Relaxed crystal structures

BaTaO2N (P4/mmm), relaxed in r2SCAN:
{"group": "P4/mmm", "cell": {"a": 4.101, "c": 4.104}, "sites": [["Ba", "1a", 0, 0, 0], ["Ta", "1d", 0.5, 0.5, 0.5], ["O", "2e", 0, 0.5, 0.5], ["N", "1c", 0.5, 0.5, 0]]}

Ba8Ta7TcO16N8 (P4mm), relaxed in r2SCAN:
{"group": "P4mm", "cell": {"a": 8.127, "c": 8.578}, "sites": [["Ba", "4d", 0.2474, 0.2474, 0], ["Ba", "4d", 0.2497, 0.2497, 0.4905], ["Ta", "1a", 0, 0, 0.2373], ["Ta", "1a", 0, 0, 0.7366], ["Ta", "1b", 0.5, 0.5, 0.7266], ["Ta", "2c", 0.5, 0, 0.2361], ["Ta", "2c", 0.5, 0, 0.7388], ["Tc", "1b", 0.5, 0.5, 0.2358], ["O", "4e", 0.2484, 0, 0.2628], ["O", "4e", 0.25, 0, 0.7653], ["O", "4f", 0.2459, 0.5, 0.2641], ["O", "4f", 0.2532, 0.5, 0.7662], ["N", "1a", 0, 0, 0.0202], ["N", "1a", 0, 0, 0.5209], ["N", "1b", 0.5, 0.5, 0.0407], ["N", "1b", 0.5, 0.5, 0.5145], ["N", "2c", 0.5, 0, 0.0195], ["N", "2c", 0.5, 0, 0.5235]]}

Ba8Ta7MoO16N8 (P4mm), relaxed in r2SCAN:
{"group": "P4mm", "cell": {"a": 8.116, "c": 8.642}, "sites": [["Ba", "4d", 0.248, 0.248, 0], ["Ba", "4d", 0.25, 0.25, 0.4944], ["Ta", "1a", 0, 0, 0.2391], ["Ta", "1a", 0, 0, 0.7384], ["Ta", "1b", 0.5, 0.5, 0.7333], ["Ta", "2c", 0.5, 0, 0.2381], ["Ta", "2c", 0.5, 0, 0.7401], ["Mo", "1b", 0.5, 0.5, 0.2367], ["O", "4e", 0.249, 0, 0.2663], ["O", "4e", 0.2499, 0, 0.7679], ["O", "4f", 0.2477, 0.5, 0.2667], ["O", "4f", 0.2517, 0.5, 0.7692], ["N", "1a", 0, 0, 0.0247], ["N", "1a", 0, 0, 0.5248], ["N", "1b", 0.5, 0.5, 0.0366], ["N", "1b", 0.5, 0.5, 0.5227], ["N", "2c", 0.5, 0, 0.0241], ["N", "2c", 0.5, 0, 0.5267]]}

Ba7TiTa8O16N8 (Pm), relaxed in r2SCAN:
{"group": "Pm", "cell": {"a": 8.089, "b": 8.036, "c": 8.686, "beta": 90.62}, "sites": [["Ba", "1a", 0, 0, 0], ["Ba", "1a", 0.0034, 0, 0.4882], ["Ba", "1a", 0.4906, 0, 0.4922], ["Ba", "1a", 0.4971, 0, 0.9989], ["Ba", "1b", 0.0026, 0.5, 0.4947], ["Ba", "1b", 0.0095, 0.5, 0.9963], ["Ba", "1b", 0.4936, 0.5, 0.4946], ["Ti", "1b", 0.5909, 0.5, 0.9294], ["Ta", "2c", 0.2506, 0.2526, 0.2309], ["Ta", "2c", 0.251, 0.2532, 0.7408], ["Ta", "2c", 0.742, 0.2571, 0.2345], ["Ta", "2c", 0.7517, 0.2462, 0.7317], ["O", "1a", 0.2414, 0, 0.262], ["O", "1a", 0.2717, 0, 0.7668], ["O", "1a", 0.7297, 0, 0.7752], ["O", "1a", 0.7474, 0, 0.2394], ["O", "1b", 0.221, 0.5, 0.7609], ["O", "1b", 0.2405, 0.5, 0.2666], ["O", "1b", 0.7455, 0.5, 0.2867], ["O", "1b", 0.7708, 0.5, 0.7563], ["O", "2c", 0.495, 0.243, 0.2707], ["O", "2c", 0.501, 0.2864, 0.7691], ["O", "2c", 0.9927, 0.2511, 0.2545], ["O", "2c", 0.9966, 0.2307, 0.7674], ["N", "2c", 0.2466, 0.2492, 0.5275], ["N", "2c", 0.2488, 0.2476, 0.0199], ["N", "2c", 0.7234, 0.2906, 0.0217], ["N", "2c", 0.7462, 0.241, 0.5206]]}

Ba8AgTa7O16N8 (P4mm), relaxed in r2SCAN:
{"group": "P4mm", "cell": {"a": 8.192, "c": 8.546}, "sites": [["Ba", "4d", 0.2495, 0.2495, 0], ["Ba", "4d", 0.2527, 0.2527, 0.4889], ["Ag", "1a", 0, 0, 0.2289], ["Ta", "1a", 0, 0, 0.7575], ["Ta", "1b", 0.5, 0.5, 0.2523], ["Ta", "1b", 0.5, 0.5, 0.7541], ["Ta", "2c", 0.5, 0, 0.2572], ["Ta", "2c", 0.5, 0, 0.7487], ["O", "4e", 0.2476, 0, 0.7238], ["O", "4e", 0.2663, 0, 0.2236], ["O", "4f", 0.2505, 0.5, 0.7255], ["O", "4f", 0.2526, 0.5, 0.231], ["N", "1a", 0, 0, 0.479], ["N", "1a", 0, 0, 0.9702], ["N", "1b", 0.5, 0.5, 0.4721], ["N", "1b", 0.5, 0.5, 0.9715], ["N", "2c", 0.5, 0, 0.4768], ["N", "2c", 0.5, 0, 0.9658]]}

Ba7ZrTa8O16N8 (Pm), relaxed in r2SCAN:
{"group": "Pm", "cell": {"a": 8.154, "b": 8.151, "c": 8.346, "beta": 90.07}, "sites": [["Ba", "1a", 0, 0, 0], ["Ba", "1a", 0.0028, 0, 0.4987], ["Ba", "1a", 0.49, 0, 0.5001], ["Ba", "1a", 0.4967, 0, 0.9985], ["Ba", "1b", 0.004, 0.5, 0.4993], ["Ba", "1b", 0.0206, 0.5, 0.9994], ["Ba", "1b", 0.4909, 0.5, 0.5008], ["Zr", "1b", 0.5999, 0.5, 0.9988], ["Ta", "2c", 0.2496, 0.2514, 0.7405], ["Ta", "2c", 0.2516, 0.2516, 0.2369], ["Ta", "2c", 0.7461, 0.2477, 0.7407], ["Ta", "2c", 0.7455, 0.2486, 0.2572], ["O", "1a", 0.2398, 0, 0.2576], ["O", "1a", 0.2426, 0, 0.7617], ["O", "1a", 0.75, 0, 0.7588], ["O", "1a", 0.7509, 0, 0.2451], ["O", "1b", 0.2476, 0.5, 0.2626], ["O", "1b", 0.2499, 0.5, 0.7572], ["O", "1b", 0.7167, 0.5, 0.2471], ["O", "1b", 0.7223, 0.5, 0.7605], ["O", "2c", 0.4952, 0.2412, 0.2637], ["O", "2c", 0.4964, 0.2455, 0.7521], ["O", "2c", 0.9915, 0.256, 0.7623], ["O", "2c", 0.9912, 0.2574, 0.2497], ["N", "2c", 0.2403, 0.2489, 0.5141], ["N", "2c", 0.2517, 0.2502, 0.0118], ["N", "2c", 0.7264, 0.2818, 0.0059], ["N", "2c", 0.7477, 0.249, 0.5047]]}

Ba8Ta7ReO16N8 (P4mm), relaxed in r2SCAN:
{"group": "P4mm", "cell": {"a": 8.133, "c": 8.533}, "sites": [["Ba", "4d", 0.2483, 0.2483, 0], ["Ba", "4d", 0.2485, 0.2485, 0.4911], ["Ta", "1a", 0, 0, 0.2365], ["Ta", "1a", 0, 0, 0.7375], ["Ta", "1b", 0.5, 0.5, 0.7254], ["Ta", "2c", 0.5, 0, 0.2366], ["Ta", "2c", 0.5, 0, 0.7381], ["Re", "1b", 0.5, 0.5, 0.2381], ["O", "4e", 0.2483, 0, 0.2621], ["O", "4e", 0.2503, 0, 0.7641], ["O", "4f", 0.2472, 0.5, 0.2637], ["O", "4f", 0.2534, 0.5, 0.7633], ["N", "1a", 0, 0, 0.0181], ["N", "1a", 0, 0, 0.5202], ["N", "1b", 0.5, 0.5, 0.0365], ["N", "1b", 0.5, 0.5, 0.5102], ["N", "2c", 0.5, 0, 0.0185], ["N", "2c", 0.5, 0, 0.5213]]}

Ba7HfTa8O16N8 (Pmm2), relaxed in r2SCAN:
{"group": "Pmm2", "cell": {"a": 8.011, "b": 8.04, "c": 8.693}, "sites": [["Ba", "1a", 0, 0, 0], ["Ba", "1a", 0, 0, 0.4693], ["Ba", "1b", 0, 0.5, 0.4708], ["Ba", "1b", 0, 0.5, 0.9775], ["Ba", "1c", 0.5, 0, 0.4768], ["Ba", "1c", 0.5, 0, 0.9779], ["Ba", "1d", 0.5, 0.5, 0.9741], ["Hf", "1d", 0.5, 0.5, 0.5334], ["Ta", "4i", 0.2491, 0.247, 0.7368], ["Ta", "4i", 0.26, 0.2595, 0.2402], ["O", "2e", 0.2408, 0, 0.6893], ["O", "2e", 0.2534, 0, 0.2403], ["O", "2f", 0.2429, 0.5, 0.1845], ["O", "2f", 0.289, 0.5, 0.7096], ["O", "2g", 0, 0.2498, 0.2418], ["O", "2g", 0, 0.2661, 0.6888], ["O", "2h", 0.5, 0.2426, 0.7152], ["O", "2h", 0.5, 0.2465, 0.1821], ["N", "4i", 0.2379, 0.2407, 0.9478], ["N", "4i", 0.3079, 0.3056, 0.4473]]}

Ba8Ta7WO16N8 (P4mm), relaxed in r2SCAN:
{"group": "P4mm", "cell": {"a": 8.119, "c": 8.597}, "sites": [["Ba", "4d", 0.2488, 0.2488, 0], ["Ba", "4d", 0.2491, 0.2491, 0.4951], ["Ta", "1a", 0, 0, 0.2386], ["Ta", "1a", 0, 0, 0.7392], ["Ta", "1b", 0.5, 0.5, 0.7328], ["Ta", "2c", 0.5, 0, 0.2387], ["Ta", "2c", 0.5, 0, 0.7394], ["W", "1b", 0.5, 0.5, 0.2384], ["O", "4e", 0.2492, 0, 0.2659], ["O", "4e", 0.2502, 0, 0.7667], ["O", "4f", 0.2502, 0.5, 0.2659], ["O", "4f", 0.2516, 0.5, 0.7667], ["N", "1a", 0, 0, 0.0228], ["N", "1a", 0, 0, 0.5241], ["N", "1b", 0.5, 0.5, 0.0326], ["N", "1b", 0.5, 0.5, 0.5194], ["N", "2c", 0.5, 0, 0.0233], ["N", "2c", 0.5, 0, 0.5245]]}

Ba8Ta7WO16N8 (P4mm), relaxed in r2SCANh:
{"group": "P4mm", "cell": {"a": 8.098, "c": 8.618}, "sites": [["Ba", "4d", 0.2489, 0.2489, 0], ["Ba", "4d", 0.2492, 0.2492, 0.4952], ["Ta", "1a", 0, 0, 0.2385], ["Ta", "1a", 0, 0, 0.7392], ["Ta", "1b", 0.5, 0.5, 0.7329], ["Ta", "2c", 0.5, 0, 0.2385], ["Ta", "2c", 0.5, 0, 0.7394], ["W", "1b", 0.5, 0.5, 0.2383], ["O", "4e", 0.2491, 0, 0.267], ["O", "4e", 0.2501, 0, 0.7682], ["O", "4f", 0.2492, 0.5, 0.2674], ["O", "4f", 0.2516, 0.5, 0.768], ["N", "1a", 0, 0, 0.0246], ["N", "1a", 0, 0, 0.5259], ["N", "1b", 0.5, 0.5, 0.0343], ["N", "1b", 0.5, 0.5, 0.5211], ["N", "2c", 0.5, 0, 0.0249], ["N", "2c", 0.5, 0, 0.5264]]}
